Computed properties of Hf10In6N (P-31m)

Hf10In6N was derived from Hf10Ga6N (P-31m; itself a constructed crystal) by replacing Ga by In.

Structure relaxed by r2SCAN in the program VASP. Relaxed separately: PBEsol (VASP) and the machine-learned potential PET-OMat-S.

Computing times, on virtual CPUs of a shared Intel Xeon server
Method | k-points | One run
r2SCAN (VASP) | 5×5×6 | 2.7 min on 16 CPUs
PBEsol (VASP) | 5×5×6 | 3.3 min on 6 CPUs
MS-B86bl (VASP) | 5×5×6 | 6.3 min on 6 CPUs
PET-OMat-S | n/a | under 1 s on 1 CPU
One run is the wall time to compute the 17-atom cell from scratch, at fixed geometry with those k-points, plus any analysis of its bands, orbitals and charges, which differs between methods.

The density of states is a broadened average over interpolated bands, and can be 20% or more from the value at the Fermi level itself.

Formation energy (eV/atom): r2SCAN gives −0.429, PBEsol gives −0.403, PET-OMat-S gives −0.312
Volume per atom (Å³): r2SCAN gives 20.48, PBEsol gives 20.00, PET-OMat-S gives 20.86
Bulk modulus (GPa): PET-OMat-S gives 101
Density of states within 0.4 eV of E_F (states/eV per atom): r2SCAN gives 0.68, PBEsol gives 0.75

It has no band gap in r2SCAN, and the states at the Fermi level are mainly Hf d.

At 0 K, PET-OMat-S finds no imaginary vibration in a supercell of 34 atoms.

The crystal is trigonal (P-31m). Its primitive cell in extended XYZ format, in Å:
17
Lattice="4.1869 7.2519 0 4.1869 -7.2519 0 0 0 -5.7348" pbc="T T T"
N 0 0 0
In 1.67 2.892 -4.279
In 2.517 4.36 -1.456
In 1.67 -2.892 -4.279
In 2.517 -4.36 -1.456
In 5.034 0 -4.279
In 3.34 0 -1.456
Hf 4.187 -2.417 0
Hf 4.187 2.417 0
Hf 4.187 -2.417 -2.867
Hf 4.187 2.417 -2.867
Hf 0.94 1.629 -1.367
Hf 3.247 5.623 -4.368
Hf 0.94 -1.629 -1.367
Hf 3.247 -5.623 -4.368
Hf 6.493 0 -1.367
Hf 1.881 0 -4.368